Relaxed structures from a DFT study of Na on Ga's site at the threading mixed (a+c) dislocation in GaN (P63mc)

They can include metastable forms and reference structures, such as a clean host or a free molecule. Learned potentials proposed many of the starting structures, and made any amorphous part.

The defect in the dipole's cell (Ga335N336Na), relaxed in r2SCAN:
672
Lattice="19.2073 -19.3712 2.4399 18.9034 19.3712 -3.2153 0 0 10.3674" pbc="T T T"
N 16.952 11.996 -1.872
N 21.711 9.215 -1.767
N 20.169 11.984 -1.759
N 23.336 11.994 -1.789
N 15.475 14.845 -1.825
N 18.726 14.768 -1.669
Ga 13.677 10.166 -1.557
N 21.919 14.762 -1.641
Ga 28.059 7.438 -1.472
N 17.451 17.57 -1.464
Ga 26.455 10.157 -1.356
N 20.626 17.536 -1.446
Ga 16.892 10.12 -1.278
Ga 15.337 12.949 -1.327
Ga 24.918 7.425 -1.178
Ga 23.301 10.158 -1.17
Ga 24.939 12.912 -1.181
Ga 26.618 4.719 -1.084
Ga 18.547 7.352 -1.136
Ga 21.759 7.389 -1.074
Ga 20.115 10.133 -1.146
Ga 18.573 12.899 -1.135
Ga 21.774 12.907 -1.09
Ga 17.152 15.698 -1.016
Ga 20.335 4.615 -0.902
Ga 23.511 4.649 -0.919
Ga 20.357 15.672 -0.948
Ga 28.576 2.091 -0.765
Ga 35.309 1.005 -0.675
Ga 25.453 1.912 -0.675
Ga 19.08 18.454 -0.734
Ga 32.182 1.283 -0.637
Ga 19.139 1.824 -0.614
Ga 22.298 1.867 -0.618
Ga 30.314 -0.52 -0.505
Ga 21.059 -0.925 -0.287
Ga 24.219 -0.89 -0.311
Ga 27.358 -0.813 -0.328
N 7.078 4.641 -0.289
N 32.423 4.745 -0.219
Ga 12.847 0.537 -0.124
Ga 34.076 3.839 -0.119
N 10.351 4.575 -0.117
N 8.862 7.397 -0.069
Ga 26.213 -3.634 0.027
Ga 9.879 0.839 0.028
Ga 3.56 0.921 0.035
Ga 6.728 0.911 0.031
N 31.31 -4.39 0.111
N 10.523 10.208 0.094
Ga 29.488 -3.557 0.241
N 12.118 7.325 0.216
Ga 16.792 -3.798 0.32
Ga 5.441 3.696 0.251
Ga 8.652 3.663 0.325
N 13.711 4.41 0.401
N 29.537 4.775 0.379
Ga 7.21 6.469 0.445
N 13.721 10.181 0.416
N 27.98 7.464 0.469
Ga 11.924 3.574 0.555
Ga 10.427 6.413 0.635
N 15.327 7.284 0.591
N 26.407 10.18 0.589
N 15.373 12.968 0.641
Ga 31.273 -6.289 0.719
N 12.199 -4.773 0.729
N 16.916 10.123 0.688
Ga 15.397 -6.587 0.835
N 18.564 7.331 0.827
N 24.892 7.417 0.768
N 20.115 10.134 0.811
N 23.279 10.166 0.78
N 18.572 12.914 0.826
N 24.894 12.944 0.768
N 10.638 -7.437 0.893
Ga 31.154 4.036 0.895
N 17.129 4.505 0.933
N 26.581 4.688 0.859
Ga 29.606 6.603 0.933
N 21.76 7.375 0.881
Ga 12.081 9.206 0.861
N 21.749 12.927 0.864
N 17.133 15.719 0.944
N 33.475 -1.653 0.975
N 23.518 4.623 1.033
Ga 13.671 6.288 1.015
N 20.323 15.702 1.009
N 20.361 4.582 1.058
Ga 28.02 9.273 1.083
Ga 13.692 12.056 1.065
N 7.55 -7.393 1.245
Ga 13.842 -4.067 1.188
Ga 33.121 -3.535 1.228
N 28.623 2.007 1.189
Ga 15.275 9.175 1.186
N 19.041 18.491 1.22
Ga 12.274 -6.586 1.339
N 9.222 -4.667 1.269
N 35.342 1.032 1.282
N 32.199 1.36 1.302
N 19.167 1.78 1.345
N 22.329 1.834 1.339
N 25.486 1.874 1.284
Ga 16.932 11.981 1.344
N 30.292 -0.559 1.424
N 16.011 1.634 1.358
Ga 16.951 6.401 1.407
Ga 26.5 6.535 1.35
Ga 18.509 9.2 1.405
Ga 24.879 9.25 1.358
Ga 23.339 11.992 1.445
Ga 15.446 14.798 1.387
Ga 10.693 -9.24 1.516
N 6.157 -4.61 1.495
Ga 28.173 3.837 1.472
Ga 23.37 6.481 1.538
Ga 21.716 9.226 1.463
Ga 20.157 11.976 1.467
N 11.2 -1.987 1.564
N 24.245 -0.926 1.644
N 27.375 -0.862 1.623
Ga 15.612 3.506 1.596
Ga 20.189 6.452 1.558
Ga 18.703 14.74 1.552
Ga 21.901 14.746 1.588
N 8.055 -1.851 1.681
N 14.764 -1.364 1.708
N 17.905 -1.058 1.728
N 21.084 -0.965 1.67
Ga 35.139 -0.853 1.707
Ga 25.125 3.733 1.71
Ga 9.162 -6.505 1.787
N 4.892 -1.834 1.751
N 12.831 0.566 1.805
Ga 18.81 3.652 1.753
Ga 21.993 3.699 1.784
N 34.165 3.876 1.827
Ga 17.432 17.523 1.757
Ga 20.6 17.512 1.781
Ga 10.828 -3.825 1.851
N 23.036 -3.712 1.949
Ga 32.115 -0.582 1.866
N 19.876 -3.749 2.024
N 26.244 -3.677 1.989
N 3.589 0.942 1.99
N 6.754 0.938 1.986
N 9.894 0.88 1.98
Ga 27.132 1.021 2.005
Ga 30.302 1.384 2.019
N 23.066 -14.723 2.108
Ga 7.763 -3.71 2.134
Ga 17.669 0.828 2.111
Ga 20.804 0.91 2.088
Ga 23.962 0.948 2.061
Ga 33.839 2.016 2.08
N 19.888 -14.714 2.166
N 24.829 -11.968 2.242
N 21.626 -6.485 2.188
N 24.819 -6.46 2.171
Ga 4.628 -3.693 2.249
N 29.513 -3.57 2.189
N 5.471 3.719 2.208
N 16.727 -14.652 2.341
N 21.63 -11.976 2.255
N 23.272 -9.223 2.255
N 26.489 -9.198 2.315
N 28.058 -6.402 2.321
N 16.771 -3.881 2.257
Ga 14.652 0.575 2.253
N 8.685 3.698 2.287
N 18.468 -11.962 2.41
N 20.095 -9.243 2.352
N 18.475 -6.535 2.374
Ga 19.556 -1.884 2.445
Ga 22.717 -1.841 2.392
Ga 25.879 -1.796 2.388
Ga 29.043 -1.683 2.363
Ga 12.879 -1.406 2.408
Ga 9.704 -1.005 2.384
Ga 6.518 -0.932 2.445
N 7.235 6.488 2.405
Ga 19.593 -18.444 2.497
Ga 16.392 -2.035 2.537
Ga 3.344 -0.924 2.475
N 11.958 3.595 2.513
N 16.934 -9.253 2.621
N 10.464 6.43 2.601
Ga 21.466 -15.681 2.702
N 31.34 -6.292 2.697
Ga 21.493 -4.622 2.692
Ga 24.67 -4.586 2.67
Ga 11.561 1.698 2.713
Ga 2.04 1.849 2.71
Ga 8.383 1.817 2.719
Ga 5.209 1.85 2.699
N 31.108 3.784 2.716
Ga 18.306 -15.665 2.791
Ga 23.221 -12.906 2.839
N 15.299 -11.942 2.758
Ga 23.239 -7.37 2.842
N 15.338 -6.557 2.774
Ga 27.927 -4.502 2.797
N 12.117 9.198 2.834
Ga 20.056 -12.912 2.92
Ga 21.697 -10.15 2.929
Ga 24.875 -10.125 2.904
Ga 20.089 -7.407 2.949
Ga 26.443 -7.328 2.898
Ga 18.389 -4.682 2.861
Ga 7.101 4.614 2.932
Ga 32.719 4.733 2.898
N 29.545 6.538 2.874
Ga 28.085 -10.113 3.031
N 13.779 -9.235 3.015
N 13.724 -3.777 3.005
N 13.735 6.298 2.993
N 27.97 9.241 3.026
N 13.715 12.067 3.039
Ga 16.917 -12.87 3.142
Ga 18.55 -10.158 3.11
Ga 29.678 -7.273 3.134
Ga 10.359 4.531 3.096
Ga 8.852 7.38 3.147
N 12.182 -11.887 3.231
Ga 16.966 -7.438 3.236
N 33.112 -3.531 3.184
N 15.306 9.173 3.158
N 12.211 -6.526 3.279
Ga 15.316 -4.72 3.331
Ga 31.356 -4.424 3.347
N 26.451 6.49 3.295
N 24.851 9.232 3.305
Ga 10.489 10.195 3.306
N 16.952 11.995 3.312
Ga 15.402 -10.148 3.443
N 28.114 3.762 3.412
N 16.978 6.38 3.374
Ga 12.08 7.299 3.426
N 18.524 9.196 3.367
N 21.711 9.215 3.416
N 20.169 11.983 3.425
N 23.336 11.994 3.395
N 15.473 14.845 3.359
N 10.629 -9.203 3.457
N 15.54 3.521 3.53
N 20.18 6.428 3.515
N 23.34 6.449 3.489
N 18.728 14.763 3.515
N 21.92 14.761 3.543
Ga 13.787 -12.84 3.61
Ga 13.756 4.42 3.64
Ga 29.717 4.755 3.595
Ga 13.677 10.166 3.627
Ga 13.838 -7.445 3.674
N 9.101 -6.462 3.73
N 35.11 -0.832 3.66
N 18.768 3.622 3.711
N 21.948 3.657 3.738
N 25.074 3.682 3.657
Ga 28.048 7.451 3.715
N 20.627 17.534 3.738
N 17.455 17.557 3.717
N 10.732 -3.739 3.787
N 32.075 -0.568 3.8
Ga 15.295 7.291 3.801
Ga 26.453 10.162 3.828
Ga 12.262 -10.104 3.881
Ga 16.892 10.119 3.906
Ga 15.336 12.949 3.857
Ga 12.348 -4.727 3.974
N 20.75 0.862 4.041
N 23.9 0.896 4.015
N 27.071 0.97 3.958
N 30.256 1.324 3.955
N 33.846 2.043 4.01
Ga 18.547 7.352 4.048
Ga 24.914 7.427 4.006
Ga 20.115 10.133 4.038
Ga 23.3 10.159 4.014
Ga 24.938 12.914 4.003
Ga 10.706 -7.415 4.137
N 7.697 -3.66 4.08
N 17.621 0.789 4.06
Ga 17.083 4.557 4.147
Ga 26.618 4.722 4.102
Ga 21.758 7.389 4.111
Ga 18.573 12.896 4.05
Ga 21.774 12.906 4.094
N 4.577 -3.655 4.201
Ga 33.459 -1.727 4.197
N 14.615 0.549 4.186
Ga 17.152 15.689 4.169
Ga 20.357 15.671 4.236
N 22.665 -1.891 4.345
N 25.829 -1.851 4.342
N 28.966 -1.77 4.316
N 12.823 -1.327 4.344
N 9.645 -0.953 4.343
Ga 20.335 4.615 4.282
Ga 23.51 4.649 4.267
N 19.506 -1.936 4.399
N 3.295 -0.884 4.43
N 6.461 -0.886 4.4
Ga 28.574 2.086 4.411
Ga 19.08 18.451 4.449
N 19.62 -18.418 4.454
Ga 7.576 -7.388 4.485
Ga 9.252 -4.691 4.513
N 16.389 -2.112 4.487
Ga 35.345 0.944 4.514
Ga 32.178 1.276 4.524
Ga 25.451 1.911 4.512
N 21.445 -4.66 4.644
N 24.643 -4.619 4.629
Ga 15.986 1.711 4.58
Ga 19.139 1.824 4.569
Ga 22.297 1.867 4.566
N 21.5 -15.66 4.654
N 18.356 -15.637 4.735
Ga 6.151 -4.624 4.731
Ga 30.304 -0.521 4.696
N 11.499 1.782 4.672
N 1.998 1.889 4.664
N 5.168 1.89 4.654
N 8.344 1.865 4.676
N 23.236 -12.889 4.793
N 23.221 -7.385 4.796
N 18.315 -4.734 4.805
N 27.918 -4.551 4.767
Ga 11.148 -2.073 4.798
N 20.06 -12.894 4.869
N 21.687 -10.146 4.879
N 24.883 -10.121 4.862
N 20.048 -7.423 4.895
N 26.448 -7.343 4.861
Ga 8.024 -1.884 4.907
Ga 14.734 -1.284 4.945
Ga 21.058 -0.925 4.897
Ga 24.218 -0.89 4.873
Ga 27.355 -0.812 4.858
Ga 34.304 3.72 4.895
N 7.084 4.642 4.894
N 32.71 4.797 4.874
N 28.11 -10.112 4.997
Ga 4.865 -1.856 4.979
Ga 17.884 -0.996 4.95
N 16.916 -12.832 5.079
N 18.524 -10.149 5.053
N 29.715 -7.289 5.108
Ga 12.848 0.537 5.059
N 10.354 4.576 5.067
N 8.864 7.398 5.114
Ga 18.083 -17.496 5.205
N 16.904 -7.458 5.177
Ga 23.011 -3.677 5.176
Ga 26.213 -3.635 5.211
Ga 9.88 0.839 5.212
Ga 3.566 0.917 5.219
Ga 6.73 0.91 5.215
Ga 23.11 -14.749 5.335
N 15.2 -4.808 5.269
N 31.309 -4.391 5.296
Ga 19.863 -3.708 5.257
N 10.524 10.209 5.278
Ga 19.963 -14.749 5.393
N 15.361 -10.137 5.384
Ga 21.626 -6.459 5.42
Ga 24.802 -6.432 5.397
Ga 29.486 -3.556 5.425
Ga 5.45 3.695 5.434
N 12.119 7.326 5.399
Ga 21.665 -11.986 5.488
Ga 24.841 -11.976 5.468
Ga 23.279 -9.213 5.484
Ga 26.476 -9.192 5.537
Ga 28.022 -6.38 5.541
Ga 16.792 -3.798 5.504
Ga 8.655 3.663 5.508
Ga 16.894 -14.678 5.56
N 13.769 -12.81 5.572
Ga 18.532 -11.975 5.649
Ga 20.125 -9.232 5.589
N 13.764 -7.474 5.616
Ga 18.499 -6.504 5.613
N 13.713 4.41 5.585
N 29.634 4.769 5.55
Ga 7.213 6.47 5.629
N 13.722 10.182 5.6
Ga 11.926 3.574 5.739
N 28.004 7.452 5.658
N 12.2 -10.126 5.822
Ga 10.429 6.413 5.818
N 15.329 7.284 5.774
N 26.414 10.175 5.773
N 15.373 12.97 5.825
Ga 16.989 -9.255 5.855
Ga 31.273 -6.29 5.903
N 12.199 -4.771 5.912
Ga 31.334 4.1 5.915
N 16.916 10.124 5.872
Ga 15.413 -11.946 5.982
Ga 15.397 -6.584 6.019
N 26.621 4.687 6.042
N 18.566 7.332 6.011
N 24.902 7.414 5.952
Ga 12.082 9.206 6.045
N 20.116 10.135 5.995
N 23.282 10.165 5.964
N 18.571 12.918 6.01
N 21.75 12.928 6.048
N 24.896 12.942 5.952
N 10.639 -7.435 6.077
N 17.13 4.506 6.117
Ga 29.637 6.599 6.125
N 21.764 7.375 6.065
N 17.129 15.729 6.13
N 33.467 -1.652 6.162
N 20.366 4.583 6.242
N 23.532 4.623 6.218
Ga 13.672 6.289 6.199
Ga 13.693 12.058 6.249
N 20.321 15.705 6.193
Ga 13.845 -9.264 6.263
N 28.594 1.997 6.349
Ga 28.028 9.267 6.267
N 7.549 -7.389 6.428
Ga 13.843 -4.064 6.372
Ga 33.114 -3.535 6.41
Ga 15.276 9.175 6.37
N 19.037 18.497 6.403
Ga 12.274 -11.918 6.467
Ga 12.274 -6.583 6.523
N 9.222 -4.666 6.454
N 35.375 0.98 6.473
N 32.215 1.364 6.47
N 16.011 1.634 6.541
N 19.167 1.781 6.528
N 22.328 1.835 6.522
N 25.48 1.874 6.468
Ga 26.513 6.531 6.535
Ga 24.883 9.248 6.541
Ga 16.931 11.983 6.528
N 30.28 -0.519 6.617
Ga 16.952 6.401 6.591
Ga 18.51 9.201 6.589
Ga 21.718 9.226 6.647
Ga 23.34 11.992 6.629
Ga 15.445 14.801 6.571
Ga 10.694 -9.237 6.7
N 6.157 -4.609 6.679
N 11.2 -1.986 6.748
N 34.441 3.669 6.745
Ga 28.223 3.831 6.656
Ga 20.191 6.452 6.741
Ga 23.376 6.481 6.722
Ga 20.156 11.978 6.651
Ga 18.699 14.747 6.737
N 24.243 -0.925 6.828
N 27.368 -0.86 6.807
Ga 15.613 3.506 6.779
Ga 21.9 14.747 6.772
N 8.055 -1.851 6.864
N 4.893 -1.834 6.935
N 14.764 -1.365 6.892
N 17.905 -1.057 6.912
N 21.083 -0.963 6.854
Ga 35.137 -0.888 6.904
Ga 18.813 3.653 6.937
Ga 25.148 3.735 6.89
Ga 17.423 17.542 6.946
Ga 9.162 -6.504 6.97
Ga 10.828 -3.824 7.035
Ga 32.097 -0.565 7.047
N 12.831 0.567 6.989
Ga 22.001 3.7 6.967
Ga 20.596 17.516 6.965
N 23.036 -3.711 7.133
N 18.043 -17.453 7.162
N 19.878 -3.747 7.208
N 26.243 -3.677 7.173
N 3.592 0.941 7.174
N 6.755 0.938 7.169
N 9.895 0.881 7.164
Ga 23.96 0.95 7.244
Ga 27.131 1.024 7.186
Ga 30.315 1.519 7.21
Ga 33.854 1.963 7.249
N 19.93 -14.713 7.342
N 23.082 -14.722 7.29
Ga 7.763 -3.709 7.318
Ga 17.669 0.829 7.294
Ga 20.803 0.911 7.272
N 21.641 -11.973 7.438
N 24.834 -11.966 7.426
N 23.275 -9.221 7.438
N 21.628 -6.483 7.372
N 24.82 -6.459 7.354
N 16.771 -3.881 7.441
Ga 4.628 -3.693 7.433
N 29.513 -3.56 7.372
Ga 14.652 0.576 7.437
N 5.475 3.719 7.392
N 16.863 -14.619 7.481
N 20.102 -9.237 7.535
N 26.491 -9.196 7.499
N 28.059 -6.398 7.505
Ga 29.045 -1.666 7.538
N 8.687 3.698 7.471
N 18.492 -11.953 7.594
N 18.479 -6.53 7.556
Ga 19.556 -1.882 7.629
Ga 22.716 -1.84 7.575
Ga 25.877 -1.796 7.571
Ga 12.878 -1.405 7.592
Ga 9.703 -1.004 7.568
Ga 6.518 -0.932 7.629
N 30.817 3.6 7.621
N 7.236 6.489 7.589
Ga 19.606 -18.451 7.68
Ga 16.392 -2.035 7.72
Ga 3.344 -0.924 7.66
N 11.959 3.595 7.697
N 16.947 -9.241 7.797
N 10.465 6.431 7.785
Ga 21.492 -15.683 7.885
N 15.362 -11.908 7.92
N 31.34 -6.29 7.881
Ga 21.494 -4.62 7.876
Ga 24.67 -4.585 7.853
Ga 11.562 1.698 7.897
Ga 2.043 1.848 7.895
Ga 8.383 1.817 7.903
Ga 5.211 1.85 7.883
Ga 18.374 -15.666 7.983
Ga 23.229 -12.905 8.023
Ga 23.24 -7.369 8.025
N 15.339 -6.557 7.958
Ga 18.39 -4.678 8.044
Ga 27.929 -4.496 7.98
N 12.117 9.199 8.018
Ga 20.073 -12.911 8.102
Ga 21.702 -10.148 8.112
Ga 24.878 -10.124 8.088
Ga 20.092 -7.404 8.132
Ga 26.444 -7.326 8.081
Na 32.85 4.545 8.056
Ga 7.102 4.615 8.117
N 29.568 6.508 8.063
Ga 28.086 -10.112 8.214
N 13.788 -9.24 8.204
N 13.724 -3.778 8.189
N 13.735 6.299 8.177
N 27.974 9.23 8.208
N 13.716 12.068 8.223
Ga 16.953 -12.87 8.33
Ga 18.559 -10.151 8.29
Ga 29.678 -7.272 8.318
Ga 10.36 4.532 8.28
Ga 8.852 7.381 8.331
N 15.306 9.173 8.342
N 12.202 -11.899 8.394
Ga 16.972 -7.43 8.419
N 33.111 -3.528 8.367
N 12.212 -6.527 8.463
Ga 15.316 -4.719 8.515
Ga 31.354 -4.421 8.53
N 26.454 6.487 8.477
N 24.852 9.231 8.488
Ga 10.49 10.196 8.489
Ga 15.428 -10.128 8.637
N 10.64 -9.21 8.64
N 28.109 3.755 8.593
N 16.978 6.38 8.557
Ga 12.08 7.3 8.609
N 18.524 9.196 8.551
N 15.54 3.521 8.714
N 20.181 6.428 8.699
N 23.341 6.449 8.672
Ga 13.868 -12.753 8.809
N 25.074 3.681 8.837
Ga 13.756 4.419 8.823
Ga 29.732 4.744 8.819
Ga 13.839 -7.445 8.859
N 9.104 -6.466 8.913
N 35.098 -0.808 8.855
N 18.768 3.622 8.895
N 21.948 3.657 8.921
N 10.733 -3.74 8.971
N 32.081 -0.555 8.983
Ga 15.295 7.291 8.985
Ga 12.271 -10.114 9.075
N 27.078 0.972 9.148
Ga 12.348 -4.729 9.158
N 17.621 0.789 9.244
N 20.751 0.862 9.225
N 23.902 0.896 9.2
N 30.269 1.346 9.158
N 33.803 2.136 9.2
Ga 10.709 -7.419 9.321
N 7.698 -3.661 9.264
Ga 17.083 4.557 9.33
N 4.577 -3.654 9.385
Ga 33.457 -1.723 9.379
N 14.615 0.549 9.37
N 22.666 -1.891 9.529
N 25.831 -1.85 9.526
N 28.969 -1.763 9.493
N 12.823 -1.327 9.528
N 9.644 -0.953 9.527
N 19.631 -18.423 9.636
N 19.506 -1.935 9.583
N 3.293 -0.882 9.614
N 6.46 -0.885 9.584
Ga 7.578 -7.39 9.669
Ga 9.252 -4.693 9.697
N 16.389 -2.112 9.671
N 21.508 -15.661 9.839
N 21.445 -4.66 9.828
N 24.643 -4.619 9.813
Ga 15.986 1.711 9.764
N 1.989 1.89 9.849
N 5.164 1.891 9.838
N 18.388 -15.642 9.934
Ga 6.151 -4.625 9.914
N 11.498 1.782 9.855
N 8.342 1.865 9.86
N 23.237 -12.888 9.977
N 24.884 -10.12 10.046
N 23.221 -7.384 9.98
N 26.448 -7.342 10.045
N 18.316 -4.733 9.989
N 27.919 -4.548 9.95
Ga 11.147 -2.073 9.981
N 20.064 -12.892 10.053
N 21.689 -10.145 10.063
N 20.048 -7.423 10.079
Ga 8.023 -1.885 10.091
Ga 14.734 -1.284 10.129
Ga 17.884 -0.996 10.134
N 18.525 -10.15 10.235
N 28.111 -10.112 10.18
Ga 4.863 -1.854 10.163
N 16.915 -12.847 10.276
N 29.715 -7.288 10.292
Ga 18.092 -17.503 10.386
N 16.907 -7.457 10.361
Ga 19.864 -3.707 10.441
Ga 23.011 -3.677 10.36
Ga 23.114 -14.748 10.522
N 15.201 -4.809 10.453
Ga 19.979 -14.743 10.588
N 15.379 -10.133 10.577
Ga 21.626 -6.459 10.604
Ga 24.802 -6.431 10.581
N 13.76 -12.738 10.683
Ga 21.666 -11.984 10.672
Ga 24.842 -11.976 10.652
Ga 23.279 -9.212 10.668
Ga 26.476 -9.191 10.721
Ga 28.022 -6.38 10.724
Ga 16.895 -14.682 10.765
Ga 18.53 -11.975 10.833
Ga 20.125 -9.233 10.773
N 13.764 -7.476 10.799
Ga 18.5 -6.502 10.798
N 12.192 -10.132 11.013
Ga 16.996 -9.253 11.046
Ga 15.378 -11.96 11.173
Ga 13.843 -9.272 11.44
Ga 12.311 -11.948 11.646
N 18.03 -17.449 12.339
